Relaxed structures from a DFT study of the aqueous cleavage of the Si-N bond of Si(NH2)2F-N(SiH3)2 (a cluster model of silicon nitride) by acid hydrolysis with H3O⁺; 3 further explicit waters

They can include metastable forms and fragments. Learned potentials proposed many of the starting structures.

The reactants' complex (1 F, 19 H, 3 N, 4 O and 3 Si atoms, charge +1, singlet), relaxed in B3LYP-D4 in a continuum of water:
30
pbc="F F F"
N 0.677 1.247 0.712
Si 1.112 -0.501 0.755
N -0.337 -1.299 1.106
F 2.209 -0.515 1.935
N 1.844 -1.012 -0.679
Si 3.533 -0.607 -1.008
Si 0.999 -1.908 -1.943
O -1.157 1.87 2.686
O -3.502 1.314 1.397
O -2.467 -0.29 -0.598
O -0.831 1.673 -1.612
H 1.492 1.871 0.767
H 0.025 1.513 1.506
H -0.36 -2.318 1.053
H -0.864 -0.988 1.925
H 3.657 -0.265 -2.444
H 4.419 -1.752 -0.695
H 3.895 0.559 -0.171
H 0.073 -2.887 -1.334
H 2.04 -2.61 -2.729
H 0.245 -0.992 -2.83
H -1.783 -0.778 -0.084
H -1.111 1.29 3.461
H -2.032 1.671 2.261
H -3.228 0.751 0.635
H -3.885 2.11 0.999
H -1.488 0.964 -1.415
H -2.978 -0.962 -1.075
H -0.36 1.366 -2.401
H 0.164 1.483 -0.18

The products' complex (1 F, 19 H, 3 N, 4 O and 3 Si atoms, charge +1, singlet), relaxed in B3LYP-D4 in a continuum of water:
30
pbc="F F F"
N -0.043 -2.083 -1.437
Si -0.132 -0.247 -2.05
N -0.038 1.581 -2.645
F 1.448 -0.119 -1.632
N 0.505 1.006 1.537
Si -0.427 1.5 2.922
Si 2.163 1.437 1.214
O 0.302 -1.893 1.48
O -0.508 -0.675 -3.597
O -1.234 0.201 -0.927
O -2.34 -1.517 0.822
H 0.201 -2.132 -0.431
H 0.668 -2.624 -1.94
H -0.935 1.91 -3.019
H 0.657 1.716 -3.388
H 0.382 1.254 4.14
H -0.801 2.94 2.896
H -1.672 0.698 2.961
H 2.265 2.392 0.083
H 2.985 0.243 0.9
H 2.695 2.071 2.445
H 0.214 2.221 -1.885
H 0.507 -0.942 1.634
H 0.779 -2.389 2.162
H -0.076 0.884 0.697
H -0.661 -1.604 -3.821
H -1.676 -0.452 -0.317
H -0.927 -2.593 -1.546
H -1.489 -1.776 1.246
H -2.812 -1.007 1.498

An intermediate (1 F, 19 H, 3 N, 4 O and 3 Si atoms, charge +1, singlet), relaxed in B3LYP-D4 in a continuum of water:
30
pbc="F F F"
N 0.362 2.276 -0.455
Si -0.933 0.805 -0.484
N -2.435 -0.427 -0.387
F -2.021 1.934 -0.956
N -0.141 -0.035 -1.778
Si 1.165 -1.133 -1.395
Si -0.637 0.208 -3.435
O -0.332 -2.13 2.184
O -0.587 0.403 1.066
O 1.599 1.217 2.284
O 2.224 -1.364 2.901
H 0.116 3.006 0.223
H 1.312 1.972 -0.216
H -2.131 -1.382 -0.17
H -2.967 -0.48 -1.262
H 2.036 -0.528 -0.359
H 1.952 -1.379 -2.625
H 0.658 -2.429 -0.878
H -2.119 0.182 -3.521
H -0.171 1.52 -3.954
H -0.071 -0.876 -4.268
H -3.107 -0.164 0.343
H -0.929 -2.235 2.94
H 1.326 -1.733 2.716
H 0.424 2.741 -1.367
H -0.559 -1.253 1.8
H 1.909 0.328 2.599
H 1.448 1.739 3.086
H 2.399 -1.571 3.831
H 0.211 0.788 1.537

An intermediate (1 F, 19 H, 3 N, 4 O and 3 Si atoms, charge +1, singlet), relaxed in B3LYP-D4 in a continuum of water:
30
pbc="F F F"
N 1.417 -0.215 0.807
Si -0.007 -0.673 -0.031
N 0.808 -2.397 -0.503
F -1.161 -1.569 0.705
N -0.286 -0.224 -1.685
Si 1.057 0.296 -2.668
Si -1.908 -0.018 -2.303
O -0.932 0.799 0.613
O -1.363 0.802 3.162
O -0.178 3.173 -0.182
O 0.814 -0.781 3.607
H 2.31 -0.672 0.628
H 1.56 0.761 1.059
H 0.153 -2.965 -1.051
H 1.055 -2.955 0.322
H 0.584 0.402 -4.069
H 1.576 1.622 -2.242
H 2.172 -0.68 -2.582
H -2.86 -0.708 -1.404
H -2.289 1.415 -2.4
H -1.998 -0.605 -3.662
H -1.148 0.824 1.61
H -0.628 1.716 0.321
H 1.661 -2.32 -1.067
H -0.642 0.189 3.46
H -2.194 0.364 3.402
H 0.571 3.118 -0.798
H 0.14 3.731 0.546
H 0.622 -1.722 3.741
H 1.094 -0.709 2.664

An intermediate (1 F, 19 H, 3 N, 4 O and 3 Si atoms, charge +1, singlet), relaxed in B3LYP-D4 in a continuum of water:
30
pbc="F F F"
N 1.293 1.322 -0.283
Si 0.389 0.2 0.698
N -1.077 0.315 -0.67
F 1.73 -0.049 1.737
N -0.661 0.721 1.998
Si -0.403 0.015 3.575
Si -1.816 2.014 1.905
O 0.647 -1.236 -3.593
O 0.351 -1.445 0.32
O 2.429 0.003 -2.403
O -0.361 -2.785 -1.89
H 2.087 1.763 0.182
H 0.788 2.032 -0.812
H -1.42 1.258 -0.878
H -1.891 -0.246 -0.401
H 0.673 0.676 4.355
H -0.107 -1.432 3.47
H -1.669 0.18 4.34
H -3.206 1.526 1.7
H -1.789 2.803 3.161
H -1.475 2.904 0.766
H -0.016 -0.595 -3.906
H -0.755 -0.065 -1.567
H 1.419 -0.693 -3.072
H -0.159 -2.333 -1.026
H 1.013 -1.968 0.797
H 3.094 -0.618 -2.064
H 2.04 0.466 -1.592
H -1.328 -2.85 -1.937
H 0.178 -1.881 -2.91

An intermediate (1 F, 19 H, 3 N, 4 O and 3 Si atoms, charge +1, singlet), relaxed in B3LYP-D4 in a continuum of water:
30
pbc="F F F"
N 2.151 0.745 -0.655
Si 0.364 -0.005 -0.525
N -1.313 -0.974 -0.446
F 0.438 -0.341 -2.185
N -0.445 1.58 -0.76
Si -0.848 2.112 -2.359
Si -0.81 2.529 0.644
O 0.529 -3.393 1.436
O 1.271 -1.724 -0.386
O 0.383 0.041 1.189
O -0.908 -1.62 2.914
H 2.893 0.08 -0.415
H 2.346 1.068 -1.608
H -1.222 -1.966 -0.204
H -1.804 -0.938 -1.344
H -1.774 1.18 -3.057
H 0.347 2.292 -3.227
H -1.531 3.428 -2.277
H 0.397 2.888 1.434
H -1.428 3.806 0.199
H -1.784 1.877 1.559
H -1.945 -0.565 0.248
H -0.028 -2.858 2.059
H 1.251 -3.755 1.973
H 2.271 1.56 -0.045
H 1.351 -2.223 -1.215
H -0.544 -0.923 2.315
H 1.237 0.114 1.637
H -1.863 -1.633 2.744
H 1.017 -2.382 0.354

An intermediate (1 F, 19 H, 3 N, 4 O and 3 Si atoms, charge +1, singlet), relaxed in B3LYP-D4 in a continuum of water:
30
pbc="F F F"
N 2.732 -1.263 -0.052
Si 0.887 -0.697 0.272
N 0.791 -0.295 -1.639
F 0.438 -2.294 -0.123
N -1.058 -0.268 0.421
Si -1.482 0.377 2.057
Si -2.165 -1.595 -0.117
O 0.985 -1.022 1.95
O 1.349 0.947 0.474
O 0.344 3.22 -0.611
O -1.549 1.625 -1.7
H 2.85 -1.885 -0.859
H 3.084 -1.778 0.76
H -0.019 0.279 -1.909
H 0.751 -1.142 -2.214
H -2.765 1.097 1.865
H -1.704 -0.762 2.967
H -0.47 1.324 2.547
H -3.536 -1.038 -0.019
H -1.871 -1.922 -1.524
H -2.045 -2.744 0.796
H 1.612 0.236 -1.949
H 0.796 -1.936 2.202
H 0.994 3.577 -1.234
H 3.366 -0.468 -0.189
H 1.59 1.171 1.383
H 0.767 2.409 -0.227
H -1.26 0.512 -0.244
H -2.451 1.977 -1.706
H -0.964 2.357 -1.379
